Relaxed structures: Hf3Ti2In3

Films of Hf3Ti2In3 were cut with (10-10) or (11-20) faces. Each has the bulk's composition, and bare surfaces. Indices refer to the conventional cell of the ordered crystal (P63/mcm). The in-plane lattice was held at the bulk's, and all atoms relaxed.

The (10-10) surface of Hf3Ti2In3 (P63/mcm), 14.2 Å film, relaxed in r2SCAN:
32
Lattice="8.2678 0 0 0 5.5892 0 0 0 25.8668" pbc="T T F"
In 5.812 1.397 6.357
In 2.456 4.192 6.357
Ti 0 0 7.062
Ti 0 2.795 7.062
Hf 3.135 1.397 7.693
Hf 5.133 4.192 7.693
Hf 6.015 1.397 9.28
Hf 2.253 4.192 9.28
In 0.79 1.397 9.432
In 7.477 4.192 9.432
Hf 3.189 1.397 11.047
Hf 5.079 4.192 11.047
Ti 0 0 11.814
Ti 0 2.795 11.814
In 5.819 1.397 12.205
In 2.449 4.192 12.205
In 1.685 1.397 13.662
In 6.582 4.192 13.662
Ti 4.134 0 14.053
Ti 4.134 2.795 14.053
Hf 7.323 1.397 14.82
Hf 0.945 4.192 14.82
In 4.924 1.397 16.434
In 3.344 4.192 16.434
Hf 1.881 1.397 16.587
Hf 6.387 4.192 16.587
Hf 7.269 1.397 18.174
Hf 0.999 4.192 18.174
Ti 4.134 0 18.805
Ti 4.134 2.795 18.805
In 1.678 1.397 19.51
In 6.59 4.192 19.51

The (10-10) surface of Hf3Ti2In3 (P63/mcm), 14.2 Å film, relaxed in PBEsol:
32
Lattice="8.2113 0 0 0 5.5168 0 0 0 25.8668" pbc="T T F"
In 5.765 1.379 6.394
In 2.446 4.138 6.394
Ti 0 0 7.105
Ti 0 2.758 7.105
Hf 3.113 1.379 7.745
Hf 5.098 4.138 7.745
Hf 5.951 1.379 9.296
Hf 2.26 4.138 9.296
In 0.772 1.379 9.462
In 7.44 4.138 9.462
Hf 3.174 1.379 11.05
Hf 5.038 4.138 11.05
Ti 0 0 11.832
Ti 0 2.758 11.832
In 5.786 1.379 12.214
In 2.426 4.138 12.214
In 1.68 1.379 13.653
In 6.531 4.138 13.653
Ti 4.106 0 14.035
Ti 4.106 2.758 14.035
Hf 7.279 1.379 14.816
Hf 0.932 4.138 14.816
In 4.877 1.379 16.405
In 3.334 4.138 16.405
Hf 1.846 1.379 16.571
Hf 6.366 4.138 16.571
Hf 7.219 1.379 18.122
Hf 0.992 4.138 18.122
Ti 4.106 0 18.761
Ti 4.106 2.758 18.761
In 1.659 1.379 19.473
In 6.552 4.138 19.473

The (11-20) surface of Hf3Ti2In3 (P63/mcm), 8.2 Å film, relaxed in r2SCAN:
32
Lattice="14.3202 0 0 0 5.5892 0 0 0 20.875" pbc="T T F"
In 4.285 1.397 6.644
In 10.036 1.397 6.644
Hf 7.16 1.397 6.956
In 0 1.397 7.479
Hf 5.617 4.192 7.458
Hf 8.703 4.192 7.458
Ti 2.448 0.072 8.359
Ti 11.872 0.072 8.359
Ti 2.448 2.723 8.359
Ti 11.872 2.723 8.359
In 0 4.192 8.954
Hf 5.471 1.397 9.451
Hf 8.849 1.397 9.451
In 4.277 4.192 10.013
In 10.043 4.192 10.013
Hf 7.16 4.192 10.242
Hf 0 1.397 10.633
In 2.883 1.397 10.862
In 11.437 1.397 10.862
Hf 1.689 4.192 11.424
Hf 12.631 4.192 11.424
In 7.16 1.397 11.921
Ti 4.712 2.866 12.516
Ti 9.608 2.866 12.516
Ti 4.712 5.518 12.516
Ti 9.608 5.518 12.516
Hf 1.543 1.397 13.417
Hf 12.777 1.397 13.417
In 7.16 4.192 13.396
Hf 0 4.192 13.919
In 2.876 4.192 14.231
In 11.445 4.192 14.231

The (11-20) surface of Hf3Ti2In3 (P63/mcm), 8.2 Å film, relaxed in PBEsol:
32
Lattice="14.2224 0 0 0 5.5168 0 0 0 20.875" pbc="T T F"
In 4.26 1.379 6.653
In 9.963 1.379 6.653
Hf 7.111 1.379 7.106
In 0 1.379 7.491
Hf 5.591 4.138 7.474
Hf 8.632 4.138 7.474
Ti 2.442 0.074 8.371
Ti 11.78 0.074 8.371
Ti 2.442 2.684 8.371
Ti 11.78 2.684 8.371
In 0 4.138 8.931
Hf 5.424 1.379 9.499
Hf 8.798 1.379 9.499
In 4.254 4.138 10.012
In 9.968 4.138 10.012
Hf 7.111 4.138 10.248
Hf 0 1.379 10.627
In 2.857 1.379 10.863
In 11.366 1.379 10.863
Hf 1.687 4.138 11.376
Hf 12.536 4.138 11.376
In 7.111 1.379 11.944
Ti 4.669 2.833 12.504
Ti 9.553 2.833 12.504
Ti 4.669 5.442 12.504
Ti 9.553 5.442 12.504
Hf 1.52 1.379 13.401
Hf 12.702 1.379 13.401
In 7.111 4.138 13.384
Hf 0 4.138 13.769
In 2.851 4.138 14.222
In 11.371 4.138 14.222
